Relaxed structures from a DFT study of atomic F adsorbed on hydroxylated β-Ga2O3(010), with 5.8 terminal OH and 5.8 bridging OH per nm²

They can include metastable forms and reference structures, such as a clean host or a free molecule. Learned potentials proposed many of the starting structures, and made any amorphous part.

A slab (FGa48H32O88, net moment 1 μB), relaxed in r2SCAN+rVV10 with the first 64 atoms held:
169
Lattice="11.595 0 0 -2.9132 11.8541 0 0 0 29" pbc="T T F"
H 0.086 2.013 5
H 5.877 2.017 5.003
H 3.481 5.823 5.08
H 9.279 5.826 5.08
H 0.776 6.104 5.14
H 6.575 6.106 5.142
H 3.143 9.469 5.338
H 8.938 9.467 5.337
O 2.661 6.245 5.365
O 8.458 6.245 5.366
O -0.102 5.953 5.536
O 5.697 5.956 5.538
O 2.764 10.25 5.752
O 8.56 10.249 5.751
O -0.211 1.915 5.909
O 5.583 1.913 5.912
H -0.789 7.461 6.334
H 5.008 7.463 6.335
H 4.661 0.448 6.402
H 10.461 0.448 6.402
H -1.98 11.414 6.382
H 3.818 11.414 6.382
H 4.384 3.201 6.571
H 10.173 3.206 6.567
Ga 0.117 4.928 7.009
Ga 5.914 4.929 7.009
Ga 2.827 6.977 6.999
Ga 8.624 6.977 7
O 1.466 0.061 7.066
O 7.263 0.061 7.067
O -1.32 7.886 7.054
O 4.476 7.888 7.054
O 1.3 11.826 7.138
O 7.098 11.827 7.137
O 1.547 3.789 7.156
O 7.344 3.789 7.156
O 4.306 3.982 7.152
O 10.102 3.982 7.155
O 1.374 8.075 7.207
O 7.172 8.075 7.207
Ga 1.709 9.922 7.244
Ga 7.506 9.922 7.244
Ga 1.116 1.959 7.26
Ga 6.912 1.959 7.261
Ga 2.921 4.041 8.534
Ga 8.717 4.042 8.535
Ga 4.236 1.048 8.644
Ga 10.034 1.049 8.644
O 2.686 2.036 8.598
O 8.483 2.036 8.598
O 0.06 5.902 8.586
O 5.857 5.903 8.587
O 2.857 5.961 8.554
O 8.654 5.961 8.554
Ga -0.029 7.827 8.558
Ga 5.768 7.827 8.558
O 0.17 9.835 8.603
O 5.967 9.835 8.604
Ga -1.381 10.825 8.586
Ga 4.416 10.825 8.587
O 2.834 9.941 8.747
O 8.632 9.941 8.747
O 0.025 1.931 8.768
O 5.823 1.93 8.769
O -1.29 7.881 10.045
O 4.516 7.878 10.046
O 1.542 3.851 10.121
O 7.333 3.853 10.131
O 4.141 3.988 10.072
O 9.938 3.983 10.055
Ga -0.037 4.833 10.067
Ga 5.756 4.843 10.081
Ga 2.905 7.003 10.07
Ga 8.7 7.001 10.075
O 1.335 8.009 10.131
O 7.131 8.011 10.141
O -1.395 11.818 10.147
O 4.279 0.044 10.184
O 10.073 0.051 10.19
Ga 1.336 1.879 10.206
Ga 7.128 1.874 10.22
Ga 1.548 9.987 10.208
Ga 7.347 9.995 10.214
O 4.394 11.817 10.156
O 2.782 2.053 11.63
O 8.565 2.06 11.643
Ga 8.761 4.047 11.577
Ga 2.969 4.058 11.608
O 0.037 5.89 11.568
O 5.833 5.883 11.603
O 2.822 5.979 11.594
O 8.594 5.966 11.596
Ga -0.11 7.803 11.569
Ga 5.695 7.818 11.574
O 0.1 9.793 11.634
O 5.909 9.813 11.643
Ga 4.357 1.072 11.717
Ga 10.142 1.069 11.737
O 0.171 1.918 11.726
O 5.962 1.943 11.745
O 2.718 9.938 11.733
O 8.518 9.941 11.743
Ga -1.463 10.798 11.687
Ga 4.333 10.806 11.706
O 10.053 4.007 13.015
O -1.383 7.811 13.035
O 4.415 7.889 13.014
O 1.623 3.901 13.104
O 4.199 4.038 13.111
Ga 0.061 4.854 13.081
Ga 5.825 4.861 13.134
Ga 2.833 6.993 13.126
O 1.265 7.964 13.139
O 4.282 0.016 13.23
Ga 1.432 1.906 13.208
O 7.41 3.913 13.183
Ga 8.608 6.952 13.152
O 7.067 7.958 13.158
Ga 1.465 9.938 13.228
Ga 7.266 9.981 13.239
O -1.392 11.821 13.234
O 10.113 0.064 13.277
Ga 7.221 1.901 13.26
O 4.362 11.827 13.251
O 2.853 2.109 14.519
Ga -0.261 7.833 14.54
Ga 5.535 7.867 14.534
O 0.099 2.017 14.63
O 8.604 2.135 14.572
Ga 8.991 3.992 14.568
O 0.114 5.921 14.591
O 5.913 5.967 14.616
O 0.06 9.692 14.576
O 5.874 9.717 14.573
O 5.846 1.972 14.655
Ga 3.031 4.043 14.721
O 8.683 5.905 14.689
O 2.892 6.017 14.684
O 2.77 9.903 14.723
O 8.567 9.906 14.743
Ga 4.27 1.001 14.819
Ga -1.38 10.801 14.8
Ga 4.426 10.812 14.809
Ga 10.071 1.095 14.856
H 5.697 2.786 15.188
H 0.368 2.642 15.333
H 0.705 5.507 15.256
H 5.452 5.486 15.346
H 9.23 6.401 15.365
H 3.415 6.524 15.37
H 2.241 10.301 15.457
H 8.036 10.353 15.452
O 4.556 4.027 15.855
F 1.546 4.064 15.862
O -1.284 7.513 16.045
O 9.954 3.803 16.12
O 4.522 7.578 16.053
O 1.561 11.815 16.272
O 7.407 11.851 16.267
H 10.368 4.609 16.449
O 4.625 11.529 16.44
O -1.193 11.614 16.392
H -1.642 8.293 16.478
H 4.219 8.364 16.517
H 0.884 0.123 16.713
H 6.748 0.138 16.74
H 0.687 11.683 16.68
H 6.543 11.708 16.692
H 4.341 4.017 16.792

A slab (FGa48H32O88, net moment 1 μB), relaxed in r2SCAN+rVV10 with the first 64 atoms held:
169
Lattice="11.595 0 0 -2.9132 11.8541 0 0 0 29" pbc="T T F"
H 0.086 2.013 5
H 5.877 2.017 5.003
H 3.481 5.823 5.08
H 9.279 5.826 5.08
H 0.776 6.104 5.14
H 6.575 6.106 5.142
H 3.143 9.469 5.338
H 8.938 9.467 5.337
O 2.661 6.245 5.365
O 8.458 6.245 5.366
O -0.102 5.953 5.536
O 5.697 5.956 5.538
O 2.764 10.25 5.752
O 8.56 10.249 5.751
O -0.211 1.915 5.909
O 5.583 1.913 5.912
H -0.789 7.461 6.334
H 5.008 7.463 6.335
H 4.661 0.448 6.402
H 10.461 0.448 6.402
H -1.98 11.414 6.382
H 3.818 11.414 6.382
H 4.384 3.201 6.571
H 10.173 3.206 6.567
Ga 0.117 4.928 7.009
Ga 5.914 4.929 7.009
Ga 2.827 6.977 6.999
Ga 8.624 6.977 7
O 1.466 0.061 7.066
O 7.263 0.061 7.067
O -1.32 7.886 7.054
O 4.476 7.888 7.054
O 1.3 11.826 7.138
O 7.098 11.827 7.137
O 1.547 3.789 7.156
O 7.344 3.789 7.156
O 4.306 3.982 7.152
O 10.102 3.982 7.155
O 1.374 8.075 7.207
O 7.172 8.075 7.207
Ga 1.709 9.922 7.244
Ga 7.506 9.922 7.244
Ga 1.116 1.959 7.26
Ga 6.912 1.959 7.261
Ga 2.921 4.041 8.534
Ga 8.717 4.042 8.535
Ga 4.236 1.048 8.644
Ga 10.034 1.049 8.644
O 2.686 2.036 8.598
O 8.483 2.036 8.598
O 0.06 5.902 8.586
O 5.857 5.903 8.587
O 2.857 5.961 8.554
O 8.654 5.961 8.554
Ga -0.029 7.827 8.558
Ga 5.768 7.827 8.558
O 0.17 9.835 8.603
O 5.967 9.835 8.604
Ga -1.381 10.825 8.586
Ga 4.416 10.825 8.587
O 2.834 9.941 8.747
O 8.632 9.941 8.747
O 0.025 1.931 8.768
O 5.823 1.93 8.769
O 4.149 3.983 10.044
O -1.288 7.881 10.043
O 4.509 7.876 10.044
O 1.539 3.849 10.131
O 7.344 3.85 10.135
O 9.942 3.98 10.065
Ga -0.04 4.84 10.072
Ga 5.765 4.839 10.074
Ga 2.9 7.002 10.073
Ga 8.702 6.999 10.076
O 1.332 8.013 10.137
O 7.132 8.009 10.139
O 4.403 11.818 10.149
O 4.273 0.047 10.186
O 10.076 0.048 10.19
Ga 1.326 1.871 10.221
Ga 7.132 1.875 10.203
Ga 1.547 9.992 10.21
Ga 7.35 9.988 10.211
O -1.405 11.815 10.157
Ga 2.978 4.048 11.555
Ga 8.784 4.052 11.599
O 0.04 5.896 11.577
O 5.852 5.888 11.586
O 2.812 5.964 11.594
O 8.621 5.972 11.604
Ga -0.114 7.819 11.567
Ga 5.681 7.803 11.566
O 0.101 9.809 11.645
O 5.9 9.791 11.642
Ga 4.345 1.064 11.727
Ga 10.157 1.064 11.732
O 0.17 1.931 11.75
O 5.958 1.931 11.71
O 2.77 2.06 11.654
O 8.577 2.054 11.661
O 2.714 9.944 11.736
O 8.512 9.939 11.744
Ga -1.47 10.812 11.712
Ga 4.331 10.798 11.691
O 4.278 4.003 12.988
O 4.397 7.848 13.021
O -1.394 7.874 13.023
O 10.045 4.025 13.073
Ga 0.054 4.88 13.097
Ga 5.877 4.858 13.104
Ga 2.811 6.96 13.141
Ga 8.622 6.977 13.143
Ga 7.196 1.884 13.19
O 1.623 3.906 13.17
O 7.445 3.897 13.166
O 7.051 7.945 13.166
O 1.267 7.961 13.152
Ga 7.252 9.942 13.227
Ga 1.465 9.975 13.228
O 4.387 11.821 13.226
O 10.086 0.02 13.252
O 4.287 0.054 13.262
Ga 1.428 1.899 13.259
O -1.428 11.829 13.263
O 8.665 2.088 14.54
Ga 3.194 4.001 14.505
Ga 5.513 7.848 14.531
Ga -0.262 7.863 14.526
O 5.854 1.998 14.582
O 2.808 2.17 14.628
Ga 8.947 4.059 14.636
O 5.913 5.937 14.613
O 0.143 5.978 14.586
O 0.078 9.709 14.584
O 5.859 9.704 14.591
O 0.068 1.947 14.674
O 2.874 5.89 14.674
O 8.69 5.97 14.707
O 2.769 9.903 14.736
O 8.571 9.886 14.726
Ga 10.11 0.951 14.841
Ga 4.255 1.067 14.829
Ga -1.372 10.804 14.808
Ga 4.412 10.819 14.786
H -0.073 2.768 15.2
H 6.192 2.533 15.326
H -0.286 5.471 15.316
H 5.501 5.479 15.372
H 3.404 6.377 15.369
H 9.226 6.487 15.38
H 2.233 10.326 15.449
H 8.042 10.229 15.479
O 10.464 4.024 15.816
F 4.38 4.078 15.894
O 7.625 3.451 15.988
O -1.278 7.542 16.047
O 4.472 7.52 16.022
O 4.505 0.021 16.281
O 7.334 11.837 16.346
H 4.093 8.296 16.444
O -1.182 11.515 16.447
O 4.554 11.654 16.379
H -1.603 8.323 16.505
H 6.591 0.043 16.709
H 0.941 0.123 16.747
H 8.023 2.933 16.703
H 0.724 11.719 16.694
H 6.441 11.677 16.701
H 10.277 4.13 16.753

A slab (FGa48H32O88, net moment 1 μB), relaxed in r2SCAN+rVV10 with the first 64 atoms held:
169
Lattice="11.595 0 0 -2.9132 11.8541 0 0 0 29" pbc="T T F"
H 0.086 2.013 5
H 5.877 2.017 5.003
H 3.481 5.823 5.08
H 9.279 5.826 5.08
H 0.776 6.104 5.14
H 6.575 6.106 5.142
H 3.143 9.469 5.338
H 8.938 9.467 5.337
O 2.661 6.245 5.365
O 8.458 6.245 5.366
O -0.102 5.953 5.536
O 5.697 5.956 5.538
O 2.764 10.25 5.752
O 8.56 10.249 5.751
O -0.211 1.915 5.909
O 5.583 1.913 5.912
H -0.789 7.461 6.334
H 5.008 7.463 6.335
H 4.661 0.448 6.402
H 10.461 0.448 6.402
H -1.98 11.414 6.382
H 3.818 11.414 6.382
H 4.384 3.201 6.571
H 10.173 3.206 6.567
Ga 0.117 4.928 7.009
Ga 5.914 4.929 7.009
Ga 2.827 6.977 6.999
Ga 8.624 6.977 7
O 1.466 0.061 7.066
O 7.263 0.061 7.067
O -1.32 7.886 7.054
O 4.476 7.888 7.054
O 1.3 11.826 7.138
O 7.098 11.827 7.137
O 1.547 3.789 7.156
O 7.344 3.789 7.156
O 4.306 3.982 7.152
O 10.102 3.982 7.155
O 1.374 8.075 7.207
O 7.172 8.075 7.207
Ga 1.709 9.922 7.244
Ga 7.506 9.922 7.244
Ga 1.116 1.959 7.26
Ga 6.912 1.959 7.261
Ga 2.921 4.041 8.534
Ga 8.717 4.042 8.535
Ga 4.236 1.048 8.644
Ga 10.034 1.049 8.644
O 2.686 2.036 8.598
O 8.483 2.036 8.598
O 0.06 5.902 8.586
O 5.857 5.903 8.587
O 2.857 5.961 8.554
O 8.654 5.961 8.554
Ga -0.029 7.827 8.558
Ga 5.768 7.827 8.558
O 0.17 9.835 8.603
O 5.967 9.835 8.604
Ga -1.381 10.825 8.586
Ga 4.416 10.825 8.587
O 2.834 9.941 8.747
O 8.632 9.941 8.747
O 0.025 1.931 8.768
O 5.823 1.93 8.769
O -1.288 7.885 10.041
O 4.517 7.871 10.05
O 1.547 3.857 10.131
O 7.333 3.852 10.133
O 4.14 3.993 10.08
O 9.941 3.984 10.051
Ga -0.037 4.836 10.072
Ga 5.757 4.849 10.085
Ga 2.908 6.994 10.08
Ga 8.702 7.003 10.07
O 1.338 8.006 10.133
O 7.13 8.007 10.144
O -1.396 11.828 10.132
O 4.279 0.047 10.191
O 10.074 0.047 10.185
Ga 1.335 1.884 10.193
Ga 7.119 1.875 10.224
Ga 1.558 9.987 10.208
Ga 7.34 9.991 10.215
O 4.394 11.819 10.157
O 2.783 2.058 11.646
Ga 8.771 4.049 11.568
Ga 2.974 4.059 11.616
O 0.048 5.896 11.576
O 5.817 5.878 11.615
O 2.828 5.98 11.621
O 8.608 5.964 11.586
Ga -0.11 7.81 11.561
Ga 5.692 7.818 11.578
O 0.11 9.794 11.633
O 5.912 9.813 11.647
Ga 4.357 1.053 11.741
Ga 10.141 1.069 11.722
O 0.149 1.956 11.691
O 8.565 2.063 11.653
O 2.732 9.925 11.728
O 8.517 9.941 11.74
Ga -1.462 10.79 11.651
Ga 4.338 10.81 11.71
O 5.959 1.937 11.753
O 10.072 4.012 13.011
O -1.402 7.866 13.011
O 4.427 7.895 13.031
Ga 1.398 1.907 13.149
O 1.622 3.896 13.147
O 4.181 4.011 13.149
Ga 5.817 4.844 13.134
Ga 0.072 4.884 13.102
Ga 2.84 7.013 13.146
Ga 8.616 6.955 13.13
O 1.252 7.958 13.149
O 7.413 3.911 13.175
O 7.086 7.973 13.169
Ga 1.486 9.929 13.219
O -1.404 11.848 13.15
O 10.121 0.075 13.267
Ga 7.23 1.906 13.26
Ga 7.296 9.993 13.251
O 1.397 11.846 13.255
O 4.38 11.832 13.258
O 2.941 2.08 14.472
Ga 8.995 4.015 14.539
Ga -0.298 7.857 14.529
Ga 5.567 7.865 14.534
O 0.15 1.98 14.646
O 8.611 2.168 14.613
O 0.113 5.971 14.601
O 5.907 5.957 14.609
O 0.084 9.711 14.61
O 5.923 9.719 14.583
O 5.859 1.99 14.654
O 8.647 5.91 14.67
O 2.903 6.045 14.715
O 2.825 9.845 14.692
Ga -1.321 10.876 14.709
Ga 4.358 0.917 14.849
Ga 10.082 1.11 14.827
Ga 3.021 4.113 14.756
O 8.626 10.012 14.807
Ga 4.463 10.799 14.798
H 5.672 2.806 15.175
H 0.33 2.731 15.254
H 5.452 5.485 15.348
H 9.202 6.409 15.344
H -0.236 5.457 15.367
H 3.426 6.551 15.399
H 2.315 10.179 15.46
H 8.085 10.519 15.482
F 1.66 3.83 15.946
O 4.572 4.03 15.862
O 10.26 4.049 15.901
O 2.027 0.219 16.031
O -1.396 7.566 15.995
O 4.583 7.588 16.076
H 1.332 0.88 16.16
O 10.311 0.028 16.255
H -1.905 8.342 16.25
O 1.793 11.818 16.341
O 4.648 11.496 16.44
H 4.324 8.38 16.555
H 6.522 11.702 16.644
H 6.737 0.04 16.75
H 4.352 4.001 16.798
H 9.952 4.118 16.807
H 0.956 11.69 16.805

A slab (FGa48H32O88, net moment 1 μB), relaxed in r2SCAN+rVV10 with the first 64 atoms held:
169
Lattice="11.595 0 0 -2.9132 11.8541 0 0 0 29" pbc="T T F"
H 0.086 2.013 5
H 5.877 2.017 5.003
H 3.481 5.823 5.08
H 9.279 5.826 5.08
H 0.776 6.104 5.14
H 6.575 6.106 5.142
H 3.143 9.469 5.338
H 8.938 9.467 5.337
O 2.661 6.245 5.365
O 8.458 6.245 5.366
O -0.102 5.953 5.536
O 5.697 5.956 5.538
O 2.764 10.25 5.752
O 8.56 10.249 5.751
O -0.211 1.915 5.909
O 5.583 1.913 5.912
H -0.789 7.461 6.334
H 5.008 7.463 6.335
H 4.661 0.448 6.402
H 10.461 0.448 6.402
H -1.98 11.414 6.382
H 3.818 11.414 6.382
H 4.384 3.201 6.571
H 10.173 3.206 6.567
Ga 0.117 4.928 7.009
Ga 5.914 4.929 7.009
Ga 2.827 6.977 6.999
Ga 8.624 6.977 7
O 1.466 0.061 7.066
O 7.263 0.061 7.067
O -1.32 7.886 7.054
O 4.476 7.888 7.054
O 1.3 11.826 7.138
O 7.098 11.827 7.137
O 1.547 3.789 7.156
O 7.344 3.789 7.156
O 4.306 3.982 7.152
O 10.102 3.982 7.155
O 1.374 8.075 7.207
O 7.172 8.075 7.207
Ga 1.709 9.922 7.244
Ga 7.506 9.922 7.244
Ga 1.116 1.959 7.26
Ga 6.912 1.959 7.261
Ga 2.921 4.041 8.534
Ga 8.717 4.042 8.535
Ga 4.236 1.048 8.644
Ga 10.034 1.049 8.644
O 2.686 2.036 8.598
O 8.483 2.036 8.598
O 0.06 5.902 8.586
O 5.857 5.903 8.587
O 2.857 5.961 8.554
O 8.654 5.961 8.554
Ga -0.029 7.827 8.558
Ga 5.768 7.827 8.558
O 0.17 9.835 8.603
O 5.967 9.835 8.604
Ga -1.381 10.825 8.586
Ga 4.416 10.825 8.587
O 2.834 9.941 8.747
O 8.632 9.941 8.747
O 0.025 1.931 8.768
O 5.823 1.93 8.769
O -1.29 7.883 10.044
O 1.544 3.853 10.125
O 7.331 3.858 10.132
O 4.139 3.989 10.077
O 9.937 3.982 10.056
Ga -0.037 4.831 10.066
Ga 5.753 4.849 10.086
Ga 2.907 7.006 10.063
Ga 8.699 7.005 10.071
O 4.519 7.878 10.057
O 1.334 8.008 10.13
O 7.129 8.01 10.141
O -1.394 11.817 10.148
O 4.281 0.042 10.185
O 10.07 0.051 10.188
Ga 1.338 1.879 10.207
Ga 7.124 1.878 10.22
Ga 1.55 9.985 10.208
Ga 7.342 9.994 10.208
O 4.391 11.819 10.155
O 2.779 2.05 11.634
O 8.559 2.069 11.644
Ga 2.968 4.058 11.616
Ga 8.758 4.055 11.576
O 0.041 5.888 11.568
O 5.826 5.886 11.611
O 2.83 5.986 11.591
O 8.596 5.971 11.592
Ga -0.113 7.798 11.567
Ga 5.699 7.817 11.59
O 0.102 9.787 11.636
O 5.906 9.812 11.634
Ga 4.354 1.073 11.718
Ga 10.139 1.084 11.725
O 0.172 1.918 11.722
O 5.956 1.948 11.742
O 2.724 9.921 11.732
O 8.516 9.937 11.735
Ga -1.464 10.792 11.683
Ga 4.33 10.805 11.702
O 10.041 4.021 13.022
O -1.375 7.812 13.039
O 1.613 3.885 13.116
O 4.177 4.044 13.127
Ga 0.057 4.86 13.087
Ga 5.801 4.867 13.146
Ga 2.848 7.038 13.086
Ga 8.614 6.957 13.146
O 4.438 7.891 13.07
O 1.272 7.962 13.143
O 4.29 0.006 13.226
Ga 1.422 1.884 13.211
O 7.393 3.921 13.19
O 7.072 7.96 13.165
Ga 1.46 9.935 13.224
Ga 7.27 9.996 13.222
O -1.401 11.802 13.236
O 4.349 11.834 13.245
O 10.111 0.078 13.263
Ga 7.211 1.911 13.256
O 2.835 2.057 14.53
O 5.881 9.762 14.523
O 0.084 2.018 14.627
O 8.592 2.139 14.575
Ga 8.965 4.002 14.566
O 0.157 5.936 14.584
F 2.932 6.019 14.598
O 5.852 5.968 14.627
Ga -0.26 7.82 14.552
Ga 5.595 7.88 14.575
O 0.064 9.68 14.584
O 5.836 1.962 14.654
Ga 3.011 3.965 14.71
O 8.657 5.918 14.685
O 2.779 9.877 14.703
O 8.561 9.905 14.737
Ga 4.268 0.976 14.822
Ga 10.063 1.099 14.846
Ga -1.379 10.788 14.805
Ga 4.416 10.809 14.799
H 5.701 2.771 15.193
H 0.355 2.675 15.304
H 0.683 5.436 15.277
H 5.356 5.5 15.342
H 9.203 6.412 15.364
H 8.027 10.351 15.442
H 2.255 10.224 15.461
O 4.529 4.028 15.847
O 1.494 4.136 15.847
O 9.915 3.852 16.132
O -1.296 7.499 16.051
O 10.3 0.004 16.262
O 5.02 7.798 16.315
O 1.566 11.804 16.285
O 4.609 11.488 16.45
O -1.21 11.575 16.412
H 10.266 4.689 16.454
H -1.661 8.279 16.479
H 0.862 0.087 16.719
H 5.039 8.662 16.744
H 0.695 11.664 16.693
H 6.52 11.714 16.682
H 6.712 0.047 16.772
H 1.693 4.124 16.787
H 4.351 4.095 16.788

A slab (FGa48H32O88, net moment 1 μB), relaxed in r2SCAN+rVV10 with the first 64 atoms held:
169
Lattice="11.595 0 0 -2.9132 11.8541 0 0 0 29" pbc="T T F"
H 0.086 2.013 5
H 5.877 2.017 5.003
H 3.481 5.823 5.08
H 9.279 5.826 5.08
H 0.776 6.104 5.14
H 6.575 6.106 5.142
H 3.143 9.469 5.338
H 8.938 9.467 5.337
O 2.661 6.245 5.365
O 8.458 6.245 5.366
O -0.102 5.953 5.536
O 5.697 5.956 5.538
O 2.764 10.25 5.752
O 8.56 10.249 5.751
O -0.211 1.915 5.909
O 5.583 1.913 5.912
H -0.789 7.461 6.334
H 5.008 7.463 6.335
H 4.661 0.448 6.402
H 10.461 0.448 6.402
H -1.98 11.414 6.382
H 3.818 11.414 6.382
H 4.384 3.201 6.571
H 10.173 3.206 6.567
Ga 0.117 4.928 7.009
Ga 5.914 4.929 7.009
Ga 2.827 6.977 6.999
Ga 8.624 6.977 7
O 1.466 0.061 7.066
O 7.263 0.061 7.067
O -1.32 7.886 7.054
O 4.476 7.888 7.054
O 1.3 11.826 7.138
O 7.098 11.827 7.137
O 1.547 3.789 7.156
O 7.344 3.789 7.156
O 4.306 3.982 7.152
O 10.102 3.982 7.155
O 1.374 8.075 7.207
O 7.172 8.075 7.207
Ga 1.709 9.922 7.244
Ga 7.506 9.922 7.244
Ga 1.116 1.959 7.26
Ga 6.912 1.959 7.261
Ga 2.921 4.041 8.534
Ga 8.717 4.042 8.535
Ga 4.236 1.048 8.644
Ga 10.034 1.049 8.644
O 2.686 2.036 8.598
O 8.483 2.036 8.598
O 0.06 5.902 8.586
O 5.857 5.903 8.587
O 2.857 5.961 8.554
O 8.654 5.961 8.554
Ga -0.029 7.827 8.558
Ga 5.768 7.827 8.558
O 0.17 9.835 8.603
O 5.967 9.835 8.604
Ga -1.381 10.825 8.586
Ga 4.416 10.825 8.587
O 2.834 9.941 8.747
O 8.632 9.941 8.747
O 0.025 1.931 8.768
O 5.823 1.93 8.769
O 9.945 3.975 10.049
O -1.29 7.882 10.039
O 4.504 7.876 10.043
O 1.542 3.85 10.131
O 7.334 3.848 10.134
O 4.148 3.987 10.051
Ga -0.038 4.835 10.068
Ga 5.76 4.846 10.079
Ga 2.896 7 10.074
Ga 8.697 7.011 10.06
O 1.331 8.012 10.136
O 7.127 8.017 10.136
O 4.276 0.047 10.191
O 10.071 0.053 10.19
Ga 1.331 1.871 10.219
Ga 7.121 1.868 10.224
Ga 1.552 9.992 10.215
Ga 7.343 9.998 10.21
O -1.4 11.816 10.156
O 4.394 11.814 10.159
Ga 2.978 4.047 11.565
Ga 8.771 4.041 11.559
O 0.046 5.895 11.571
O 5.848 5.902 11.589
O 2.813 5.966 11.597
O 8.603 5.958 11.57
Ga -0.114 7.812 11.56
Ga 5.673 7.819 11.557
O 0.095 9.794 11.648
O 5.883 9.801 11.646
Ga 4.348 1.057 11.743
Ga 10.148 1.08 11.728
O 0.171 1.936 11.741
O 5.965 1.915 11.746
O 2.777 2.063 11.655
O 8.567 2.066 11.66
O 2.712 9.924 11.747
O 8.506 9.95 11.737
Ga -1.47 10.812 11.71
Ga 4.315 10.816 11.718
O 4.281 4.028 13.004
O 10.062 4.04 13.013
O -1.412 7.84 13.003
O 4.403 7.803 13.05
Ga 0.076 4.888 13.096
Ga 5.864 4.891 13.123
Ga 8.598 6.97 13.093
O 7.063 7.981 13.13
O 1.635 3.916 13.174
O 7.416 3.907 13.179
Ga 2.795 6.946 13.152
O 1.242 7.93 13.164
Ga 1.444 9.949 13.238
Ga 7.253 9.996 13.221
O 4.258 0.018 13.258
O 10.066 0.056 13.252
Ga 1.414 1.894 13.253
Ga 7.187 1.88 13.273
O -1.44 11.823 13.259
O 4.358 11.815 13.274
Ga 3.219 3.974 14.54
Ga 8.97 3.991 14.52
Ga -0.324 7.839 14.531
Ga 5.574 7.889 14.493
O 0.004 1.993 14.627
O 5.805 1.956 14.64
O 2.78 2.144 14.605
O 8.568 2.161 14.626
O 0.086 5.948 14.626
O 8.549 5.912 14.648
O 6.084 5.987 14.645
O 0.032 9.675 14.588
O 5.851 9.719 14.577
O 2.877 5.875 14.693
O 2.748 9.853 14.723
O 8.534 9.905 14.738
Ga 4.205 1.006 14.84
Ga 9.997 1.036 14.829
Ga -1.401 10.803 14.811
Ga 4.376 10.788 14.832
H 5.726 2.738 15.227
H 0.038 2.707 15.282
H -0.403 5.46 15.337
H 9.064 6.447 15.347
H 3.452 6.348 15.355
H 2.218 10.215 15.471
H 8.002 10.339 15.451
O 4.497 3.856 15.877
O 10.241 4.104 15.895
O -1.472 7.501 15.962
O 4.54 7.463 15.992
H 6.487 5.644 16.088
O 1.529 11.803 16.278
O 7.332 11.844 16.276
H -1.865 8.278 16.371
O -1.242 11.549 16.435
O 4.578 11.582 16.424
H 4.608 4.529 16.553
H 0.839 0.081 16.733
H 6.665 0.114 16.739
H 0.668 11.673 16.711
H 6.462 11.695 16.689
H 9.891 4.22 16.783
H 5.061 7.2 16.762
F 6.631 5.574 17.041
